Relaxed structures: Immm Nb3B4(001) on Fd-3m PrMg2(111)

10 cells of Nb3B4(001) on 3 of PrMg2(111), with [100] along [10-1]; the film is strained by −2.2% and −3.2% in the plane and +1.5% along its normal. The learned potential PET-MAD placed the film on the substrate, for up to three pairs of terminations. DFT then relaxed up to 6 Å on each side of the interface, with the rest of the substrate held and the rest of the film rigid, and the same atoms of each slab alone.

The interface (80 B, 36 Mg, 60 Nb and 18 Pr atoms), relaxed in r2SCAN+rVV10:
194
Lattice="6.1441 0 0 -3.072 15.9627 0 0 0 40.96" pbc="T T F"
Pr 3.063 1.764 6.773
Pr -0.009 7.085 6.773
Pr 3.063 12.406 6.773
Mg 3.065 5.316 7.108
Mg -0.007 10.637 7.108
Mg 3.065 15.957 7.108
Pr 0.002 3.548 7.876
Pr 3.074 8.869 7.876
Pr 0.002 14.19 7.876
Mg 1.535 0.886 9.724
Mg 4.605 0.883 9.729
Mg 3.073 3.546 9.723
Mg 1.533 6.204 9.729
Mg 4.607 6.207 9.724
Mg 0.001 8.867 9.723
Mg -1.539 11.525 9.729
Mg 1.535 11.528 9.724
Mg 3.073 14.187 9.723
Pr 0 3.547 11.621
Pr 3.072 8.868 11.621
Pr 0 14.189 11.621
Mg 3.072 1.774 12.248
Mg 0 7.095 12.248
Mg 3.072 12.415 12.248
Pr 0 0 12.875
Pr 3.072 5.321 12.875
Pr 0 10.642 12.875
Mg 3.072 0 14.757
Mg 1.536 2.661 14.757
Mg 4.608 2.661 14.757
Mg 0 5.321 14.757
Mg -1.536 7.981 14.757
Mg 1.536 7.981 14.757
Mg 3.072 10.642 14.757
Mg -1.536 13.302 14.757
Mg 1.536 13.302 14.757
Pr -0.069 10.475 16.313
Pr 0.042 0.016 16.651
Pr 3.053 5.43 16.717
Mg 0.106 14.51 17.188
Mg 2.932 9.036 17.341
Mg 0.034 3.513 17.356
Pr 3.494 12.443 17.621
Mg 0.508 12.299 18.731
Pr -0.696 7.417 18.927
Pr 2.227 1.302 19.136
Mg 1.983 14.359 19.834
Mg 5.221 1.323 19.941
Mg 4.928 4.322 19.888
Mg 1.862 4.505 19.866
Mg 2.24 7.521 19.934
Mg 2.001 10.442 19.917
Mg -1.189 10.531 19.907
Mg -1.165 14.143 19.988
Nb 0.47 2.828 21.94
Nb 3.503 2.808 21.919
Nb 0.427 6.007 21.913
Nb 3.56 5.986 21.93
Nb 0.442 9.137 21.925
Nb 0.455 12.376 21.855
Nb 3.491 12.372 21.852
Nb -2.623 15.611 21.935
Nb 0.443 15.615 21.928
Nb 3.549 9.148 21.96
B 1.984 1.224 22.727
B 5.059 1.231 22.724
B 1.99 4.417 22.722
B 5.06 4.396 22.733
B 1.996 7.57 22.729
B -1.086 10.786 22.697
B 1.982 10.772 22.691
B -1.092 13.973 22.69
B 1.978 13.98 22.688
B -1.08 7.577 22.759
B 0.449 1.224 23.633
B 3.521 1.221 23.634
B 0.451 4.409 23.631
B 3.52 4.401 23.631
B 0.458 7.583 23.644
B 3.524 7.575 23.647
B 0.448 10.783 23.591
B 3.518 10.791 23.599
B -2.63 13.97 23.592
B 0.444 13.97 23.592
Nb -1.091 12.38 24.549
Nb 1.985 2.807 24.578
Nb 5.055 2.808 24.575
Nb -1.085 5.993 24.582
Nb 1.985 5.995 24.574
Nb -1.085 9.191 24.573
Nb 1.985 9.191 24.566
Nb 1.981 12.381 24.551
Nb -1.088 15.572 24.561
Nb 1.981 15.571 24.56
B 0.446 1.207 25.489
B 3.52 1.207 25.489
B 0.45 4.401 25.493
B 3.521 4.4 25.493
B 0.451 7.593 25.494
B 3.519 7.593 25.495
B 0.448 10.789 25.477
B 3.52 10.79 25.479
B -2.625 13.973 25.475
B 0.446 13.974 25.474
B 1.984 1.206 26.445
B 5.055 1.206 26.444
B -1.087 7.593 26.449
B 1.984 7.593 26.448
B -1.088 10.789 26.435
B 1.983 10.788 26.434
B -1.089 13.975 26.431
B 1.983 13.975 26.431
B 1.984 4.401 26.451
B 5.056 4.399 26.452
Nb 0.448 2.804 27.218
Nb 3.52 2.804 27.218
Nb 0.448 5.996 27.218
Nb 3.52 5.996 27.218
Nb 0.448 9.189 27.218
Nb 3.52 9.189 27.218
Nb 0.448 12.382 27.218
Nb 3.52 12.382 27.218
Nb -2.624 15.574 27.218
Nb 0.448 15.574 27.218
Nb 1.984 1.208 29.066
Nb 5.056 1.208 29.066
Nb 1.984 4.4 29.066
Nb 5.056 4.4 29.066
Nb -1.088 7.593 29.066
Nb 1.984 7.593 29.066
Nb -1.088 10.785 29.066
Nb 1.984 10.785 29.066
Nb -1.088 13.978 29.066
Nb 1.984 13.978 29.066
B 0.447 2.805 29.822
B 3.519 2.805 29.822
B 0.447 5.997 29.822
B 3.519 5.997 29.822
B 0.447 9.19 29.822
B 3.519 9.19 29.822
B 0.447 12.382 29.822
B 3.519 12.382 29.822
B -2.625 15.575 29.822
B 0.447 15.575 29.822
B 1.981 2.804 30.777
B 5.053 2.804 30.777
B -1.091 5.996 30.777
B 1.981 5.996 30.777
B -1.091 9.189 30.777
B 1.981 9.189 30.777
B -1.091 12.381 30.777
B 1.981 12.381 30.777
B -1.091 15.574 30.777
B 1.981 15.574 30.777
Nb 0.446 1.208 31.685
Nb 3.518 1.208 31.685
Nb 0.446 4.4 31.685
Nb 3.518 4.4 31.685
Nb 0.446 7.593 31.685
Nb 3.518 7.593 31.685
Nb 0.446 10.785 31.685
Nb 3.518 10.785 31.685
Nb -2.626 13.978 31.685
Nb 0.446 13.978 31.685
B 1.982 2.803 32.608
B 5.054 2.803 32.608
B -1.09 5.995 32.608
B 1.982 5.995 32.608
B -1.09 9.188 32.608
B 1.982 9.188 32.608
B -1.09 12.38 32.608
B 1.982 12.38 32.608
B -1.09 15.573 32.608
B 1.982 15.573 32.608
B 0.446 2.801 33.551
B 3.518 2.801 33.551
B 0.446 5.993 33.551
B 3.518 5.993 33.551
B 0.446 9.186 33.551
B 3.518 9.186 33.551
B 0.446 12.378 33.551
B 3.518 12.378 33.551
B -2.626 15.571 33.551
B 0.446 15.571 33.551
Nb 1.982 1.207 34.28
Nb 5.054 1.207 34.28
Nb 1.982 4.4 34.28
Nb 5.054 4.4 34.28
Nb -1.09 7.592 34.28
Nb 1.982 7.592 34.28
Nb -1.09 10.785 34.28
Nb 1.982 10.785 34.28
Nb -1.09 13.977 34.28
Nb 1.982 13.977 34.28

The strained slab of Immm Nb3B4(001) alone (80 B and 60 Nb atoms), relaxed in r2SCAN+rVV10:
140
Lattice="6.1441 0 0 -3.072 15.9627 0 0 0 25.6" pbc="T T F"
Nb 0.421 2.792 6.609
Nb 3.493 2.792 6.609
Nb 0.421 5.985 6.609
Nb 3.493 5.985 6.609
Nb 0.421 9.177 6.609
Nb 3.493 9.177 6.609
Nb 0.421 12.37 6.609
Nb 3.493 12.37 6.609
Nb -2.651 15.562 6.609
Nb 0.421 15.562 6.609
B 1.957 1.196 7.37
B 5.029 1.196 7.37
B 1.957 4.388 7.37
B 5.029 4.388 7.37
B -1.115 7.581 7.37
B 1.957 7.581 7.37
B -1.115 10.773 7.37
B 1.957 10.773 7.37
B -1.115 13.966 7.37
B 1.957 13.966 7.37
B 0.421 1.196 8.27
B 3.493 1.196 8.27
B 0.421 4.388 8.27
B 3.493 4.388 8.27
B 0.421 7.581 8.27
B 3.493 7.581 8.27
B 0.421 10.774 8.27
B 3.493 10.774 8.27
B -2.651 13.966 8.27
B 0.421 13.966 8.27
Nb 1.957 2.792 9.224
Nb 5.029 2.792 9.224
Nb -1.115 5.985 9.224
Nb 1.957 5.985 9.224
Nb -1.115 9.177 9.224
Nb 1.957 9.177 9.224
Nb -1.115 12.37 9.224
Nb 1.957 12.37 9.224
Nb -1.115 15.562 9.224
Nb 1.957 15.562 9.224
B 0.421 1.196 10.145
B 3.493 1.196 10.145
B 0.421 4.388 10.145
B 3.493 4.388 10.145
B 0.421 7.581 10.145
B 3.493 7.581 10.145
B 0.421 10.774 10.145
B 3.493 10.774 10.145
B -2.651 13.966 10.145
B 0.421 13.966 10.145
B 1.957 1.196 11.095
B 5.029 1.196 11.095
B 1.957 4.388 11.095
B 5.029 4.388 11.095
B -1.115 7.581 11.095
B 1.957 7.581 11.095
B -1.115 10.774 11.095
B 1.957 10.774 11.095
B -1.115 13.966 11.095
B 1.957 13.966 11.095
Nb 0.421 2.792 11.876
Nb 3.493 2.792 11.876
Nb 0.421 5.985 11.876
Nb 3.493 5.985 11.876
Nb 0.421 9.177 11.876
Nb 3.493 9.177 11.876
Nb 0.421 12.37 11.876
Nb 3.493 12.37 11.876
Nb -2.651 15.562 11.876
Nb 0.421 15.562 11.876
Nb 1.957 1.196 13.724
Nb 5.029 1.196 13.724
Nb 1.957 4.388 13.724
Nb 5.029 4.388 13.724
Nb -1.115 7.581 13.724
Nb 1.957 7.581 13.724
Nb -1.115 10.773 13.724
Nb 1.957 10.773 13.724
Nb -1.115 13.966 13.724
Nb 1.957 13.966 13.724
B 0.42 2.793 14.48
B 3.492 2.793 14.48
B 0.42 5.986 14.48
B 3.492 5.986 14.48
B 0.42 9.178 14.48
B 3.492 9.178 14.48
B 0.42 12.37 14.48
B 3.492 12.37 14.48
B -2.652 15.563 14.48
B 0.42 15.563 14.48
B 1.954 2.792 15.435
B 5.026 2.792 15.435
B -1.118 5.984 15.435
B 1.954 5.984 15.435
B -1.118 9.177 15.435
B 1.954 9.177 15.435
B -1.118 12.369 15.435
B 1.954 12.369 15.435
B -1.118 15.562 15.435
B 1.954 15.562 15.435
Nb 0.419 1.196 16.343
Nb 3.491 1.196 16.343
Nb 0.419 4.388 16.343
Nb 3.491 4.388 16.343
Nb 0.419 7.581 16.343
Nb 3.491 7.581 16.343
Nb 0.419 10.773 16.343
Nb 3.491 10.773 16.343
Nb -2.653 13.966 16.343
Nb 0.419 13.966 16.343
B 1.955 2.791 17.266
B 5.027 2.791 17.266
B -1.117 5.983 17.266
B 1.955 5.983 17.266
B -1.117 9.176 17.266
B 1.955 9.176 17.266
B -1.117 12.368 17.266
B 1.955 12.368 17.266
B -1.117 15.561 17.266
B 1.955 15.561 17.266
B 0.419 2.789 18.209
B 3.491 2.789 18.209
B 0.419 5.981 18.209
B 3.491 5.981 18.209
B 0.419 9.174 18.209
B 3.491 9.174 18.209
B 0.419 12.366 18.209
B 3.491 12.366 18.209
B -2.653 15.559 18.209
B 0.419 15.559 18.209
Nb 1.955 1.195 18.938
Nb 5.027 1.195 18.938
Nb 1.955 4.388 18.938
Nb 5.027 4.388 18.938
Nb -1.117 7.58 18.938
Nb 1.955 7.58 18.938
Nb -1.117 10.773 18.938
Nb 1.955 10.773 18.938
Nb -1.117 13.966 18.938
Nb 1.955 13.966 18.938

The interface (80 B, 36 Mg, 60 Nb and 18 Pr atoms), relaxed in r2SCAN+rVV10:
194
Lattice="6.1441 0 0 -3.072 15.9627 0 0 0 40.96" pbc="T T F"
Mg 1.529 0.885 6.763
Mg 4.587 0.884 6.762
Mg 3.059 3.533 6.766
Mg 1.515 6.205 6.762
Mg 4.601 6.206 6.763
Mg -0.013 8.854 6.766
Mg -1.557 11.526 6.762
Mg 1.529 11.527 6.763
Mg 3.059 14.175 6.766
Pr -0.014 3.541 8.574
Pr 3.058 8.862 8.574
Pr -0.014 14.183 8.574
Mg 3.067 1.768 9.229
Mg -0.005 7.089 9.229
Mg 3.067 12.41 9.229
Pr 6.138 0.003 9.775
Pr 3.066 5.324 9.775
Pr -0.006 10.645 9.775
Mg 3.072 0 11.719
Mg 1.536 2.661 11.719
Mg 4.608 2.661 11.719
Mg 0 5.321 11.719
Mg -1.536 7.981 11.719
Mg 1.536 7.981 11.719
Mg 3.072 10.642 11.719
Mg -1.536 13.302 11.719
Mg 1.536 13.302 11.719
Pr 0 0 13.6
Pr 3.072 5.321 13.6
Pr 0 10.642 13.6
Mg 0 3.547 14.227
Mg 3.072 8.868 14.227
Mg 0 14.189 14.227
Pr 3.07 1.774 14.863
Pr -0.006 7.096 14.915
Pr 3.07 12.407 14.865
Mg 0.002 1.716 16.64
Mg 3.07 7.044 16.713
Mg -1.509 9.778 16.732
Mg 1.51 9.776 16.733
Mg 0 12.396 16.723
Mg -1.569 15.075 16.696
Mg 1.569 15.076 16.698
Mg 1.55 4.425 16.78
Mg 4.593 4.424 16.781
Pr 3.073 12.151 18.89
Pr 0.003 7.364 19.044
Pr 3.076 1.76 19.146
Mg 3.074 15.573 19.429
Pr 0.002 3.149 19.495
Pr 3.079 8.644 19.57
Mg 0.002 11.047 19.596
Pr 0.002 14.48 19.572
Mg 3.074 5.208 19.673
Nb -1.571 13.138 21.839
Nb 1.579 13.139 21.838
Nb 1.513 0.426 21.869
Nb 4.638 0.426 21.871
Nb 1.571 3.622 21.91
Nb 4.579 3.623 21.91
Nb 1.515 6.747 21.879
Nb 4.637 6.748 21.88
Nb -1.51 9.98 21.891
Nb 1.518 9.981 21.889
B 3.075 8.365 22.643
B 0.003 14.765 22.615
B 0.003 2.016 22.689
B 3.075 1.994 22.682
B 0.003 5.179 22.745
B 3.075 5.202 22.714
B 0.004 8.369 22.7
B 3.076 11.55 22.712
B 0.004 11.585 22.692
B 3.076 14.766 22.689
B 1.538 1.998 23.59
B 4.612 1.998 23.59
B 1.536 5.193 23.623
B 4.614 5.194 23.623
B -1.536 8.374 23.575
B 1.543 8.374 23.574
B -1.531 11.572 23.594
B 1.539 11.572 23.593
B -1.527 14.766 23.555
B 1.534 14.766 23.556
Nb 0.004 0.401 24.534
Nb 3.075 0.394 24.521
Nb 3.075 3.588 24.533
Nb 3.076 6.791 24.529
Nb 0.004 9.969 24.533
Nb 3.076 9.975 24.532
Nb 0.004 13.173 24.515
Nb 3.075 13.172 24.524
Nb 0.003 3.589 24.551
Nb 0.003 6.787 24.551
B -1.53 14.763 25.442
B 1.537 14.763 25.442
B 1.541 1.992 25.455
B 4.61 1.992 25.455
B 1.541 5.19 25.463
B 4.61 5.19 25.463
B -1.535 8.38 25.453
B 1.542 8.38 25.453
B -1.532 11.575 25.451
B 1.539 11.575 25.451
B 0.003 1.992 26.414
B 3.075 1.992 26.407
B 0.003 5.187 26.418
B 3.075 5.189 26.414
B 0.003 8.381 26.409
B 3.075 8.38 26.411
B 0.004 11.576 26.404
B 3.075 11.573 26.407
B 0.003 14.764 26.402
B 3.075 14.765 26.397
Nb 1.539 0.398 27.184
Nb 4.611 0.398 27.184
Nb 1.539 3.591 27.184
Nb 4.611 3.591 27.184
Nb 1.539 6.784 27.184
Nb 4.611 6.784 27.184
Nb -1.533 9.976 27.184
Nb 1.539 9.976 27.184
Nb -1.533 13.169 27.184
Nb 1.539 13.169 27.184
Nb 0.004 1.995 29.032
Nb 3.076 1.995 29.032
Nb 0.004 5.187 29.032
Nb 3.076 5.187 29.032
Nb 0.004 8.38 29.032
Nb 3.076 8.38 29.032
Nb 0.004 11.572 29.032
Nb 3.076 11.572 29.032
Nb 0.004 14.765 29.032
Nb 3.076 14.765 29.032
B 1.538 0.399 29.789
B 4.61 0.399 29.789
B 1.538 3.592 29.789
B 4.61 3.592 29.789
B 1.538 6.784 29.789
B 4.61 6.784 29.789
B -1.534 9.977 29.789
B 1.538 9.977 29.789
B -1.534 13.169 29.789
B 1.538 13.169 29.789
B 0.001 0.398 30.743
B 3.073 0.398 30.743
B 0.001 3.591 30.743
B 3.073 3.591 30.743
B 0.001 6.783 30.743
B 3.073 6.783 30.743
B 0.001 9.976 30.743
B 3.073 9.976 30.743
B 0.001 13.168 30.743
B 3.073 13.168 30.743
Nb 1.537 1.995 31.652
Nb 4.609 1.995 31.652
Nb 1.537 5.187 31.652
Nb 4.609 5.187 31.652
Nb -1.535 8.38 31.652
Nb 1.537 8.38 31.652
Nb -1.535 11.572 31.652
Nb 1.537 11.572 31.652
Nb -1.535 14.765 31.652
Nb 1.537 14.765 31.652
B 0.001 0.397 32.574
B 3.073 0.397 32.574
B 0.001 3.59 32.574
B 3.073 3.59 32.574
B 0.001 6.782 32.574
B 3.073 6.782 32.574
B 0.001 9.975 32.574
B 3.073 9.975 32.574
B 0.001 13.167 32.574
B 3.073 13.167 32.574
B 1.538 0.395 33.517
B 4.61 0.395 33.517
B 1.538 3.588 33.517
B 4.61 3.588 33.517
B 1.538 6.78 33.517
B 4.61 6.78 33.517
B -1.534 9.973 33.517
B 1.538 9.973 33.517
B -1.534 13.165 33.517
B 1.538 13.165 33.517
Nb 0.002 1.994 34.246
Nb 3.074 1.994 34.246
Nb 0.002 5.187 34.246
Nb 3.074 5.187 34.246
Nb 0.002 8.379 34.246
Nb 3.074 8.379 34.246
Nb 0.002 11.572 34.246
Nb 3.074 11.572 34.246
Nb 0.002 14.764 34.246
Nb 3.074 14.764 34.246
